Relaxed structures: Cu(001) on Mo-ended MoC(0001) (tungsten carbide structure)

The metal film is strained to fit the substrate, and the learned potential PET-MAD placed it. DFT then relaxed the substrate's upper half and the film's two nearest planes, with the rest of the film rigid.

The interface (21 C, 32 Cu and 21 Mo atoms), relaxed in r2SCAN+rVV10:
74
Lattice="4.3589 2.5166 0 -7.2649 7.5499 0 0 0 25.2613" pbc="T T F"
C 1.454 0.84 5.5
C -2.905 3.357 5.5
C 0.001 3.357 5.5
C 2.907 3.357 5.5
C -4.358 5.873 5.5
C -1.452 5.873 5.5
C -2.905 8.39 5.5
Mo 0 0.001 6.581
Mo -1.453 2.518 6.581
Mo 1.453 2.517 6.581
Mo -2.906 5.034 6.581
Mo 0 5.034 6.581
Mo -4.359 7.551 6.581
Mo -1.453 7.551 6.581
C 1.453 0.839 8.069
C -2.906 3.356 8.069
C 0 3.356 8.069
C 2.906 3.355 8.069
C -4.359 5.872 8.069
C -1.453 5.872 8.069
C -2.906 8.389 8.069
Mo -1.452 2.512 9.437
Mo 1.449 2.519 9.436
Mo -2.907 5.03 9.436
Mo -0.004 5.037 9.438
Mo -4.362 7.549 9.438
Mo -1.455 7.552 9.442
Mo -2.906 10.064 9.441
C 1.45 0.857 10.906
C -2.892 3.335 10.892
C 2.908 3.333 10.888
C -0.013 3.38 10.891
C -4.348 5.867 10.908
C -1.472 5.885 10.888
C -2.919 8.381 10.887
Mo -1.435 2.459 12.233
Mo 1.404 2.557 12.226
Mo -2.903 4.978 12.224
Mo -0.041 5.08 12.237
Mo -4.391 7.541 12.222
Mo -1.476 7.564 12.253
Mo -2.903 10.036 12.251
Cu 0.641 1.5 14.433
Cu 2.795 2.913 14.387
Cu -0.58 3.712 14.397
Cu -4.167 4.78 14.439
Cu 1.495 5.142 14.401
Cu -1.867 5.954 14.388
Cu -3.171 8.208 14.388
Cu -5.417 6.9 14.463
Cu -1.106 2.057 16.198
Cu 1.083 3.319 16.185
Cu -2.367 4.263 16.184
Cu -0.199 5.513 16.202
Cu -3.641 6.463 16.18
Cu -1.489 7.705 16.227
Cu -4.912 8.666 16.18
Cu -2.76 9.911 16.224
Cu 0.614 1.581 17.977
Cu 2.794 2.839 17.977
Cu -0.657 3.783 17.977
Cu -4.108 4.727 17.977
Cu 1.523 5.041 17.977
Cu -1.928 5.985 17.977
Cu -5.379 6.929 17.977
Cu -3.2 8.187 17.977
Cu -1.111 2.053 19.757
Cu 1.069 3.311 19.757
Cu -2.382 4.255 19.757
Cu -0.203 5.513 19.757
Cu -3.654 6.457 19.757
Cu -7.105 7.4 19.757
Cu -1.474 7.715 19.757
Cu -4.925 8.659 19.757

The substrate's slab alone (21 C and 21 Mo atoms), relaxed in r2SCAN+rVV10:
42
Lattice="4.3589 2.5166 0 -7.2649 7.5499 0 0 0 25.2613" pbc="T T F"
C 1.454 0.84 5.5
C -2.905 3.357 5.5
C 0.001 3.357 5.5
C 2.907 3.357 5.5
C -4.358 5.873 5.5
C -1.452 5.873 5.5
C -2.905 8.39 5.5
Mo 0 0.001 6.581
Mo -1.453 2.518 6.581
Mo 1.453 2.517 6.581
Mo -2.906 5.034 6.581
Mo 0 5.034 6.581
Mo -4.359 7.551 6.581
Mo -1.453 7.551 6.581
C 1.453 0.839 8.069
C -2.906 3.356 8.069
C 0 3.356 8.069
C 2.906 3.355 8.069
C -4.359 5.872 8.069
C -1.453 5.872 8.069
C -2.906 8.389 8.069
Mo 0 0 9.435
Mo -1.453 2.517 9.435
Mo 1.453 2.517 9.435
Mo -2.906 5.034 9.435
Mo 0 5.034 9.435
Mo -4.359 7.55 9.435
Mo -1.453 7.55 9.435
C 1.452 0.839 10.896
C -2.907 3.356 10.896
C -0.001 3.356 10.896
C 2.905 3.355 10.896
C -4.36 5.872 10.896
C -1.454 5.872 10.896
C -2.907 8.389 10.896
Mo 0 0 12.218
Mo -1.453 2.517 12.218
Mo 1.453 2.517 12.218
Mo -2.906 5.033 12.218
Mo 0 5.033 12.218
Mo -4.359 7.55 12.218
Mo -1.453 7.55 12.218

The strained film alone (32 Cu atoms), relaxed in r2SCAN+rVV10:
32
Lattice="4.3589 2.5166 0 -7.2649 7.5499 0 0 0 25.2613" pbc="T T F"
Cu -0.568 0.899 14.614
Cu 1.612 2.158 14.614
Cu -1.839 3.102 14.614
Cu 0.34 4.36 14.614
Cu -3.11 5.304 14.614
Cu -0.931 6.562 14.614
Cu -4.382 7.506 14.614
Cu -2.202 8.764 14.614
Cu -0.114 2.63 16.334
Cu 2.066 3.888 16.334
Cu -1.385 4.832 16.334
Cu -4.836 5.775 16.334
Cu 0.795 6.09 16.334
Cu -2.656 7.034 16.334
Cu -6.107 7.978 16.334
Cu -3.928 9.236 16.334
Cu -0.567 0.9 18.116
Cu 1.613 2.158 18.116
Cu -1.838 3.102 18.116
Cu 0.341 4.36 18.116
Cu -3.109 5.304 18.116
Cu -0.93 6.562 18.116
Cu -4.381 7.506 18.116
Cu -2.201 8.765 18.116
Cu -0.113 2.63 19.897
Cu 2.067 3.888 19.897
Cu -1.384 4.832 19.897
Cu -4.835 5.776 19.897
Cu 0.795 6.091 19.897
Cu -2.655 7.034 19.897
Cu -6.106 7.978 19.897
Cu -3.927 9.236 19.897
